Relaxed structures from a DFT study of HfCp2Me2 adsorbed on amorphous HfO2 with 6.7 OH per nm²

They can include metastable forms and reference structures, such as a clean host or a free molecule. Learned potentials proposed many of the starting structures, and made any amorphous part.

A slab (C12H30Hf29O63), relaxed in r2SCAN+rVV10 with the first 49 atoms held:
134
Lattice="11.0452 0 0 -0.3012 10.8186 0 0 0 34" pbc="T T F"
H 3.936 6.808 5
O 4.146 7.473 5.655
H 0.503 1.544 6.021
H 2.618 3.776 6.006
O 1.034 0.885 6.479
O 1.971 3.436 6.627
H 6.892 8.544 6.691
O 1.544 9.102 6.869
O 9.528 8.735 7.066
Hf 3.057 7.979 7.209
H 4.377 10.627 7.22
O 2.018 6.307 7.3
O 4.565 9.685 7.311
O 6.901 8.257 7.61
Hf -0.088 9.996 7.559
O 10.165 4.413 7.75
Hf 2.333 1.742 7.914
O 4.261 1.958 7.916
Hf 1.026 4.792 7.981
H 6.879 6.044 7.958
O 9.872 0.572 8.287
O 6.962 5.309 8.578
O 7.571 2.533 8.751
Hf 8.725 8.243 8.782
O 1.72 0.124 8.932
Hf 5.617 9.168 9.042
O 1.548 3.061 9.13
Hf 8.717 4.309 9.109
O 3.958 7.954 9.117
Hf 5.618 2.347 9.356
O 9.403 6.454 9.389
O 10.53 9.066 9.431
O 5.564 0.263 9.567
Hf 8.797 1.012 9.78
O 7.66 9.826 9.836
O 0.983 5.385 9.872
O 5.046 4.194 9.951
O 6.887 7.56 9.973
O 9.74 2.813 10.215
Hf 6.206 5.764 10.69
O 1.466 8.172 10.661
Hf 0.733 10.249 10.7
Hf -0.152 6.857 10.828
Hf 0.517 3.438 10.92
O 7.726 4.499 10.956
O 4.279 2.079 11.061
O 6.846 1.814 11.203
Hf 3.387 7.977 11.179
O 5.192 9.052 11.168
O 9.961 0.17 11.262
O 0.99 1.487 11.345
O 4.177 6.118 11.341
O 2.789 10.184 11.549
Hf 5.154 0.297 11.632
O 10.294 5.042 11.592
Hf 7.386 8.695 11.744
Hf 4.038 3.975 11.804
O 9.411 8.097 11.796
O 2.078 3.952 12.151
O 6.745 6.893 12.472
O 6.698 10.463 12.476
Hf 7.49 3.142 12.594
O 5.803 4.286 12.598
O 0.446 9.914 12.733
O 0.39 6.877 12.925
Hf 10.784 1.067 12.986
O -0.07 3.161 13.217
O 3.002 8.118 13.247
O 8.86 1.737 13.274
O 4.455 0.095 13.532
Hf 10.235 5.162 13.575
O 8.296 4.71 13.795
Hf 10.155 8.61 13.758
O 7.945 8.774 13.84
Hf 2.249 10.084 13.766
H 5.811 4.88 13.915
O 3.89 2.837 14.02
Hf 7.895 0.139 14.134
O 1.549 1.24 14.078
O 6.552 1.88 14.058
Hf 1.867 3.341 14.126
O 3.218 5.248 14.061
Hf 7.435 6.704 14.385
Hf 1.915 6.815 14.388
O 9.62 10.537 14.409
O 9.477 6.847 14.631
O 0.753 5.035 14.828
O 5.896 5.324 14.838
O 0.987 8.64 14.868
Hf 4.878 1.403 15.008
H 9.184 2.63 15.685
O 3.088 10.766 15.701
O 6.223 10.76 15.704
Hf 4.208 4.789 15.834
O 6.682 7.643 15.977
H 6.089 9.84 15.996
H 0.541 1.166 16.217
O 2.502 3.492 16.172
O 2.923 6.508 16.207
H 2.775 0.038 16.438
O 5.117 2.918 16.498
C 8.823 3.024 16.626
H 9.631 5.104 16.634
H 6.107 7.146 16.581
H 1.827 3.86 16.76
H 5.98 2.994 16.93
H 3.048 6.976 17.036
C 9.037 4.335 17.108
C 0.417 1.018 17.281
H 9.289 10.639 17.387
H 7.652 1.324 17.489
O 4.963 5.663 17.485
C 8.01 2.339 17.573
H 0.731 5.012 17.724
C 10.414 0.295 17.9
H 5.681 5.242 17.966
H 2.22 2 18.143
C 1.317 1.431 18.299
C 8.375 4.463 18.348
C 7.733 3.236 18.635
C 0.6 4.424 18.641
Hf 10.21 2.691 18.66
H 8.393 5.335 18.985
H 1.59 4.222 19.062
C 10.647 0.287 19.291
H 0.1 5.12 19.332
C 0.806 0.988 19.537
H 7.165 3.008 19.524
H 9.715 10.653 20.041
H 1.246 1.166 20.506
C 9.719 2.831 20.844
H 9.246 3.786 21.093
H 9.052 2.041 21.204
H 10.639 2.753 21.433

A slab (C12H30Hf29O63), relaxed in r2SCAN+rVV10 with the first 49 atoms held:
134
Lattice="11.0452 0 0 -0.3012 10.8186 0 0 0 34" pbc="T T F"
H 3.936 6.808 5
O 4.146 7.473 5.655
H 0.503 1.544 6.021
H 2.618 3.776 6.006
O 1.034 0.885 6.479
O 1.971 3.436 6.627
H 6.892 8.544 6.691
O 1.544 9.102 6.869
O 9.528 8.735 7.066
Hf 3.057 7.979 7.209
H 4.377 10.627 7.22
O 2.018 6.307 7.3
O 4.565 9.685 7.311
O 6.901 8.257 7.61
Hf -0.088 9.996 7.559
O 10.165 4.413 7.75
Hf 2.333 1.742 7.914
O 4.261 1.958 7.916
Hf 1.026 4.792 7.981
H 6.879 6.044 7.958
O 9.872 0.572 8.287
O 6.962 5.309 8.578
O 7.571 2.533 8.751
Hf 8.725 8.243 8.782
O 1.72 0.124 8.932
Hf 5.617 9.168 9.042
O 1.548 3.061 9.13
Hf 8.717 4.309 9.109
O 3.958 7.954 9.117
Hf 5.618 2.347 9.356
O 9.403 6.454 9.389
O 10.53 9.066 9.431
O 5.564 0.263 9.567
Hf 8.797 1.012 9.78
O 7.66 9.826 9.836
O 0.983 5.385 9.872
O 5.046 4.194 9.951
O 6.887 7.56 9.973
O 9.74 2.813 10.215
Hf 6.206 5.764 10.69
O 1.466 8.172 10.661
Hf 0.733 10.249 10.7
Hf -0.152 6.857 10.828
Hf 0.517 3.438 10.92
O 7.726 4.499 10.956
O 4.279 2.079 11.061
O 6.846 1.814 11.203
Hf 3.387 7.977 11.179
O 5.192 9.052 11.168
O 9.979 0.157 11.239
O 0.991 1.483 11.345
O 4.172 6.112 11.329
O 2.797 10.166 11.544
Hf 5.169 0.302 11.641
O 10.294 5.036 11.59
Hf 4.023 4.003 11.761
O 9.402 8.088 11.792
Hf 7.376 8.708 11.758
O 2.085 3.874 12.17
O 6.734 6.888 12.473
O 6.683 10.46 12.528
Hf 7.473 3.119 12.612
O 5.765 4.245 12.61
O 0.453 9.898 12.724
O 0.392 6.864 12.917
Hf 10.784 1.058 12.974
O 8.85 1.706 13.202
O -0.082 3.151 13.236
O 3.017 8.109 13.248
O 4.388 0.188 13.514
Hf 10.218 5.145 13.572
Hf 10.153 8.584 13.744
O 8.282 4.684 13.815
Hf 2.24 10.079 13.754
H 5.804 4.854 13.932
O 7.946 8.76 13.851
O 3.2 5.204 14.025
O 1.55 1.227 14.09
O 6.545 1.871 14.094
Hf 7.928 0.154 14.197
Hf 1.859 3.32 14.164
O 3.887 2.86 14.327
Hf 7.417 6.698 14.381
Hf 1.927 6.803 14.377
O 9.647 10.505 14.364
O 9.457 6.827 14.623
O 0.735 5.047 14.826
O 5.89 5.292 14.854
O 0.985 8.614 14.864
Hf 4.918 1.301 15.092
O 6.13 10.608 15.635
H 9.484 2.023 15.675
O 3.097 10.659 15.706
Hf 4.187 4.666 15.803
O 6.604 7.653 15.944
H 6.03 9.667 15.879
O 2.939 6.444 16.184
H 7.799 2.062 16.257
O 2.325 3.622 16.264
C 8.797 1.666 16.445
H 8.808 0.573 16.501
H 6.024 7.143 16.53
H 2.523 10.66 16.477
O 5.037 2.792 16.62
H 1.666 4.262 16.562
H 0.472 0.629 16.682
H 10.356 4.769 16.684
H 7.71 4.351 16.837
H 3.165 6.925 16.984
H 5.393 2.784 17.511
O 4.923 5.528 17.486
C 9.788 4.615 17.592
C 0.328 0.77 17.746
C 8.388 4.412 17.679
H 5.721 5.257 17.944
H 1.555 2.568 18.172
H 9.668 9.944 18.268
C 0.877 1.81 18.533
Hf 9.474 2.273 18.491
C 10.254 10.795 18.582
C 10.313 4.61 18.902
C 8.054 4.271 19.044
H 6.767 1.698 19.066
H 0.305 4.741 19.17
H 7.708 0.247 19.403
C 7.704 1.336 19.508
H 7.074 4.087 19.456
C 9.248 4.378 19.802
C 10.603 0.513 19.887
C 0.397 1.652 19.86
H 7.642 1.557 20.581
H 10.071 0.135 20.745
H 0.644 2.28 20.703
H 9.326 4.305 20.877

A slab (C12H30Hf29O63), relaxed in r2SCAN+rVV10 with the first 49 atoms held:
134
Lattice="11.0452 0 0 -0.3012 10.8186 0 0 0 34" pbc="T T F"
H 3.936 6.808 5
O 4.146 7.473 5.655
H 0.503 1.544 6.021
H 2.618 3.776 6.006
O 1.034 0.885 6.479
O 1.971 3.436 6.627
H 6.892 8.544 6.691
O 1.544 9.102 6.869
O 9.528 8.735 7.066
Hf 3.057 7.979 7.209
H 4.377 10.627 7.22
O 2.018 6.307 7.3
O 4.565 9.685 7.311
O 6.901 8.257 7.61
Hf -0.088 9.996 7.559
O 10.165 4.413 7.75
Hf 2.333 1.742 7.914
O 4.261 1.958 7.916
Hf 1.026 4.792 7.981
H 6.879 6.044 7.958
O 9.872 0.572 8.287
O 6.962 5.309 8.578
O 7.571 2.533 8.751
Hf 8.725 8.243 8.782
O 1.72 0.124 8.932
Hf 5.617 9.168 9.042
O 1.548 3.061 9.13
Hf 8.717 4.309 9.109
O 3.958 7.954 9.117
Hf 5.618 2.347 9.356
O 9.403 6.454 9.389
O 10.53 9.066 9.431
O 5.564 0.263 9.567
Hf 8.797 1.012 9.78
O 7.66 9.826 9.836
O 0.983 5.385 9.872
O 5.046 4.194 9.951
O 6.887 7.56 9.973
O 9.74 2.813 10.215
Hf 6.206 5.764 10.69
O 1.466 8.172 10.661
Hf 0.733 10.249 10.7
Hf -0.152 6.857 10.828
Hf 0.517 3.438 10.92
O 7.726 4.499 10.956
O 4.279 2.079 11.061
O 6.846 1.814 11.203
Hf 3.387 7.977 11.179
O 5.192 9.052 11.168
O 9.964 0.163 11.254
O 0.984 1.478 11.338
O 4.176 6.113 11.331
O 2.796 10.172 11.545
Hf 5.163 0.3 11.636
O 10.288 5.04 11.584
Hf 4.031 4 11.769
O 9.403 8.09 11.798
Hf 7.38 8.698 11.756
O 2.09 3.885 12.153
O 6.737 6.883 12.473
O 6.691 10.46 12.515
Hf 7.482 3.123 12.608
O 5.778 4.245 12.61
O 0.449 9.899 12.725
O 0.392 6.865 12.915
Hf 10.783 1.06 12.985
O 8.854 1.716 13.245
O -0.073 3.157 13.202
O 3.018 8.11 13.243
O 4.414 0.166 13.519
Hf 10.222 5.154 13.565
O 8.287 4.686 13.819
Hf 10.156 8.592 13.755
Hf 2.244 10.084 13.751
H 5.8 4.864 13.925
O 7.936 8.754 13.855
O 3.198 5.207 14.014
O 1.572 1.228 14.059
O 6.564 1.874 14.112
Hf 1.863 3.319 14.14
Hf 7.921 0.136 14.176
O 3.894 2.859 14.266
Hf 7.423 6.691 14.389
Hf 1.929 6.803 14.37
O 9.634 10.508 14.372
O 9.465 6.828 14.626
O 0.735 5.038 14.819
O 5.882 5.304 14.847
O 0.988 8.617 14.86
Hf 4.913 1.328 15.078
O 3.103 10.671 15.7
O 6.169 10.66 15.674
H 10.435 3.268 15.84
Hf 4.185 4.675 15.799
H 6.059 9.729 15.942
O 6.664 7.609 15.997
H 7.943 2.373 16.146
O 2.347 3.582 16.234
O 2.935 6.451 16.17
C 10.146 2.409 16.425
H 2.513 10.664 16.457
C 8.827 1.922 16.576
O 5.029 2.807 16.596
H 1.687 4.192 16.582
H 6.081 7.096 16.578
H 3.115 6.884 17.008
C -0.034 1.595 17.197
H -0.076 5.237 17.185
H 1.037 1.715 17.26
H 5.575 2.881 17.388
C 8.878 0.813 17.457
O 4.872 5.521 17.5
H 8.031 0.238 17.798
C 10.223 0.608 17.829
H 7.2 3.994 17.827
H 5.497 5.094 18.093
C 10.809 4.982 18.225
H 10.28 10.656 18.493
H 8.87 5.981 18.649
H 6.809 2.509 18.75
Hf 9.583 2.876 18.789
C 7.398 3.435 18.751
H 1.558 3.76 18.77
C 9.703 5.391 19.002
C 0.618 4.209 19.058
H 7.083 4.046 19.601
C 0.036 4.155 20.345
C 9.868 4.874 20.306
H 8.814 0.752 20.47
C 9.506 1.588 20.615
H 10.471 1.151 20.895
H 9.171 4.988 21.123
H 0.436 3.632 21.2
H 9.16 2.165 21.48

A slab (C12H30Hf29O63), relaxed in r2SCAN+rVV10 with the first 49 atoms held:
134
Lattice="11.0452 0 0 -0.3012 10.8186 0 0 0 34" pbc="T T F"
H 3.936 6.808 5
O 4.146 7.473 5.655
H 0.503 1.544 6.021
H 2.618 3.776 6.006
O 1.034 0.885 6.479
O 1.971 3.436 6.627
H 6.892 8.544 6.691
O 1.544 9.102 6.869
O 9.528 8.735 7.066
Hf 3.057 7.979 7.209
H 4.377 10.627 7.22
O 2.018 6.307 7.3
O 4.565 9.685 7.311
O 6.901 8.257 7.61
Hf -0.088 9.996 7.559
O 10.165 4.413 7.75
Hf 2.333 1.742 7.914
O 4.261 1.958 7.916
Hf 1.026 4.792 7.981
H 6.879 6.044 7.958
O 9.872 0.572 8.287
O 6.962 5.309 8.578
O 7.571 2.533 8.751
Hf 8.725 8.243 8.782
O 1.72 0.124 8.932
Hf 5.617 9.168 9.042
O 1.548 3.061 9.13
Hf 8.717 4.309 9.109
O 3.958 7.954 9.117
Hf 5.618 2.347 9.356
O 9.403 6.454 9.389
O 10.53 9.066 9.431
O 5.564 0.263 9.567
Hf 8.797 1.012 9.78
O 7.66 9.826 9.836
O 0.983 5.385 9.872
O 5.046 4.194 9.951
O 6.887 7.56 9.973
O 9.74 2.813 10.215
Hf 6.206 5.764 10.69
O 1.466 8.172 10.661
Hf 0.733 10.249 10.7
Hf -0.152 6.857 10.828
Hf 0.517 3.438 10.92
O 7.726 4.499 10.956
O 4.279 2.079 11.061
O 6.846 1.814 11.203
Hf 3.387 7.977 11.179
O 5.192 9.052 11.168
O 9.978 0.157 11.24
O 0.991 1.483 11.345
O 4.172 6.112 11.329
O 2.797 10.166 11.544
Hf 5.17 0.302 11.641
O 10.295 5.035 11.59
Hf 4.023 4.003 11.762
O 9.402 8.088 11.793
Hf 7.376 8.708 11.758
O 2.085 3.874 12.17
O 6.733 6.888 12.473
O 6.684 10.46 12.527
Hf 7.473 3.12 12.611
O 5.765 4.245 12.61
O 0.453 9.898 12.724
O 0.392 6.864 12.918
Hf 10.784 1.058 12.974
O 8.85 1.707 13.203
O -0.082 3.151 13.237
O 3.017 8.109 13.248
O 4.388 0.187 13.514
Hf 10.219 5.146 13.572
Hf 10.153 8.584 13.745
O 8.282 4.685 13.814
Hf 2.24 10.079 13.754
H 5.804 4.854 13.932
O 7.946 8.76 13.851
O 3.201 5.204 14.025
O 1.55 1.227 14.09
O 6.543 1.869 14.09
Hf 7.928 0.155 14.196
Hf 1.859 3.321 14.164
O 3.887 2.861 14.326
Hf 7.417 6.697 14.38
Hf 1.927 6.803 14.377
O 9.647 10.507 14.367
O 9.458 6.827 14.623
O 0.736 5.047 14.827
O 5.892 5.291 14.855
O 0.985 8.613 14.865
Hf 4.918 1.301 15.091
O 6.13 10.608 15.635
H 9.473 2.034 15.677
O 3.096 10.659 15.705
Hf 4.188 4.665 15.803
O 6.608 7.65 15.947
H 6.03 9.667 15.878
O 2.942 6.444 16.184
H 7.79 2.105 16.26
O 2.326 3.621 16.265
C 8.78 1.69 16.448
H 8.767 0.596 16.501
H 6.027 7.141 16.532
H 2.52 10.662 16.476
H 0.444 0.613 16.631
O 5.038 2.791 16.619
H 1.669 4.262 16.564
H 10.408 4.767 16.715
H 7.759 4.394 16.879
H 3.166 6.925 16.984
H 5.401 2.78 17.507
O 4.925 5.525 17.487
C 9.845 4.609 17.625
C 0.312 0.739 17.699
C 8.442 4.431 17.717
H 5.726 5.254 17.94
H 1.571 2.511 18.142
H 9.631 9.926 18.21
C 0.888 1.755 18.498
Hf 9.493 2.26 18.494
C 10.235 10.762 18.53
C 10.376 4.576 18.933
H 6.786 1.73 19.129
C 8.112 4.277 19.081
H 0.371 4.685 19.199
H 7.707 0.255 19.418
C 7.728 1.343 19.537
H 7.129 4.108 19.493
C 10.609 0.456 19.844
C 0.42 1.581 19.827
C 9.31 4.353 19.834
H 7.701 1.549 20.614
H 10.08 0.071 20.702
H 0.687 2.191 20.678
H 9.387 4.268 20.908
